Relaxed crystal structures

NaGaSi2O6 (C2/c), relaxed in PBE:
{"group": "C2/c", "cell": {"a": 9.723, "b": 8.827, "c": 5.344, "beta": 108.04}, "sites": [["Na", "4e", 0, 0.201, 0.25], ["Ga", "4e", 0, 0.6003, 0.25], ["Si", "8f", 0.2095, 0.0906, 0.7692], ["O", "8f", 0.112, 0.4216, 0.1327], ["O", "8f", 0.1409, 0.2571, 0.6983], ["O", "8f", 0.1486, 0.0082, 0.9916]]}

GaNbO4 (C2/m), relaxed in PBE:
{"group": "C2/m", "cell": {"a": 12.667, "b": 3.818, "c": 6.695, "beta": 107.92}, "sites": [["Ga", "4i", 0.1966, 0, 0.3146], ["Nb", "4i", 0.1029, 0, 0.732], ["O", "4i", 0.1369, 0, 0.0141], ["O", "4i", 0.2577, 0, 0.6456], ["O", "4i", 0.0535, 0, 0.3641], ["O", "4i", 0.363, 0, 0.2968]]}

GaAsO4 (P3121), relaxed in PBE:
{"group": "P3_121", "cell": {"a": 5.114, "c": 11.633}, "sites": [["Ga", "3a", 0.4559, 0, "1/3"], ["As", "3b", 0.4552, 0, "5/6"], ["O", "6c", 0.3975, 0.3108, 0.384], ["O", "6c", 0.4008, 0.2905, 0.8729]]}

GaVO4 (I-4), relaxed in PBE:
{"group": "I-4", "cell": {"a": 5.554, "c": 8.134}, "sites": [["Ga", "2a", 0, 0, 0], ["V", "2c", 0, 0.5, 0.25], ["O", "8g", 0.0799, 0.2598, 0.1296]]}

GaVMoO7 (Ama2), relaxed in PBE:
{"group": "Ama2", "cell": {"a": 10.199, "b": 4.869, "c": 14.699}, "sites": [["Ga", "4a", 0, 0, 0], ["V", "4b", 0.25, 0.1249, 0.1269], ["Mo", "4b", 0.25, 0.6698, 0.8664], ["O", "8c", 0.1098, 0.2194, 0.0667], ["O", "8c", 0.1028, 0.7865, 0.921], ["O", "4b", 0.25, -0.1793, 0.3711], ["O", "4b", 0.25, 0.7972, 0.1338], ["O", "4b", 0.25, 0.2586, 0.2461]]}

GaVMoO7 (Pm), relaxed in PBE:
{"group": "Pm", "cell": {"a": 7.792, "b": 10.224, "c": 7.796, "beta": 89.93}, "sites": [["Ga", "2c", 0, 0.2501, 0], ["V", "1a", 0.2437, 0, 0.035], ["Mo", "1a", 0.7012, 0, 0.1264], ["O", "2c", 0.1705, 0.1397, 0.9293], ["O", "2c", 0.8095, 0.1446, 0.052], ["O", "1a", 0.4815, 0, 0.0459], ["O", "1a", 0.1633, 0, 0.2235], ["O", "1a", 0.698, 0, 0.3432], ["V", "1b", 0.9487, 0.5, 0.2498], ["Mo", "1b", 0.8583, 0.5, 0.7071], ["O", "2c", 0.0545, 0.3606, 0.176], ["O", "2c", 0.932, 0.3553, 0.8153], ["O", "1b", 0.9393, 0.5, 0.4876], ["O", "1b", 0.7594, 0.5, 0.1716], ["O", "1b", 0.6414, 0.5, 0.703]]}

GaVMoO7 (P1), relaxed in PBE:
{"group": "P1", "cell": {"a": 9.281, "b": 8.874, "c": 11.888, "alpha": 61.68, "beta": 50.93, "gamma": 73.39}, "sites": [["Ga", "1a", 0, 0, 0], ["V", "1a", -0.0329, 0.7909, 0.3279], ["Mo", "1a", 0.5663, 0.9659, 0.3479], ["O", "1a", 0.0818, 0.8844, 0.1228], ["O", "1a", 0.7478, 1.0338, 0.1378], ["O", "1a", 0.7249, 0.8473, 0.4064], ["O", "1a", 0.0549, 0.8726, 0.3836], ["O", "1a", 0.4034, 0.8643, 0.3653], ["O", "1a", -0.0149, 0.5881, 0.3866], ["O", "1a", 0.4892, 0.1518, 0.3737], ["Ga", "1a", 0.1606, 0.7942, 0.4855], ["V", "1a", 0.1371, 0.7938, 0.7596], ["Mo", "1a", 0.0448, 0.4417, 0.8015], ["O", "1a", 0.0369, 0.8462, 0.6641], ["O", "1a", 0.1563, 0.5506, 0.5917], ["O", "1a", 0.1142, 0.5564, 0.8565], ["O", "1a", 0.0291, 0.8887, 0.8907], ["O", "1a", 0.1084, 0.2197, 0.855], ["O", "1a", 0.3584, 0.8435, 0.6223], ["O", "1a", 0.8123, 0.4535, 0.897]]}

GaVWO7 (Pm), relaxed in PBE:
{"group": "Pm", "cell": {"a": 7.783, "b": 10.252, "c": 7.793, "beta": 89.86}, "sites": [["Ga", "2c", 0, 0.2501, 0], ["V", "1a", 0.2416, 0, 0.0377], ["W", "1a", 0.7024, 0, 0.1294], ["O", "2c", 0.1708, 0.1392, 0.9306], ["O", "2c", 0.8095, 0.1454, 0.053], ["O", "1a", 0.4798, 0, 0.0545], ["O", "1a", 0.1559, 0, 0.2242], ["O", "1a", 0.7035, 0, 0.3492], ["V", "1b", 0.9483, 0.5, 0.2474], ["W", "1b", 0.8577, 0.5, 0.7079], ["O", "2c", 0.0552, 0.361, 0.1753], ["O", "2c", 0.9333, 0.3545, 0.8149], ["O", "1b", 0.9338, 0.5, 0.4855], ["O", "1b", 0.7605, 0.5, 0.1652], ["O", "1b", 0.6377, 0.5, 0.7084]]}

GaVMoO7 (Pm), relaxed in PBE:
{"group": "Pm", "cell": {"a": 8.164, "b": 10.036, "c": 8.077, "beta": 93.52}, "sites": [["Ga", "2c", 0, 0.2703, 0], ["Mo", "1a", 0.2855, 0, 0.0971], ["Mo", "1a", 0.7336, 0, 0.065], ["O", "2c", 0.1769, 0.1435, 1.0231], ["O", "2c", 0.822, 0.1444, -0.0218], ["O", "1a", 0.5031, 0, 0.0291], ["O", "1a", 0.2902, 0, 0.3062], ["O", "1a", 0.7845, 0, 0.2706], ["V", "1b", 0.91, 0.5, 0.2806], ["V", "1b", 0.9297, 0.5, 0.7179], ["O", "2c", -0.0021, 0.3569, 0.1944], ["O", "2c", 1.0248, 0.3567, 0.8087], ["O", "1b", 0.9523, 0.5, 0.4999], ["O", "1b", 0.7168, 0.5, 0.235], ["O", "1b", 0.7409, 0.5, 0.7591]]}

LiGaO2 (Pna21), relaxed in PBE:
{"group": "Pna2_1", "cell": {"a": 5.46, "b": 6.435, "c": 5.084}, "sites": [["Ga", "4a", 0.0816, 0.1261, 0], ["Li", "4a", 0.4175, 0.1245, 0.496], ["O", "4a", 0.4081, 0.1372, 0.8903], ["O", "4a", 0.0698, 0.1135, 0.3691]]}

Ga2TiO5 (Cmcm), relaxed in PBE:
{"group": "Cmcm", "cell": {"a": 3.628, "b": 9.986, "c": 10.177}, "sites": [["Ti", "4c", 0, 0.1747, 0.25], ["Ga", "8f", 0, 0.1371, 0.5563], ["O", "4c", 0, 0.7442, 0.25], ["O", "8f", 0, 0.0449, 0.1187], ["O", "8f", 0, 0.3056, 0.0767]]}
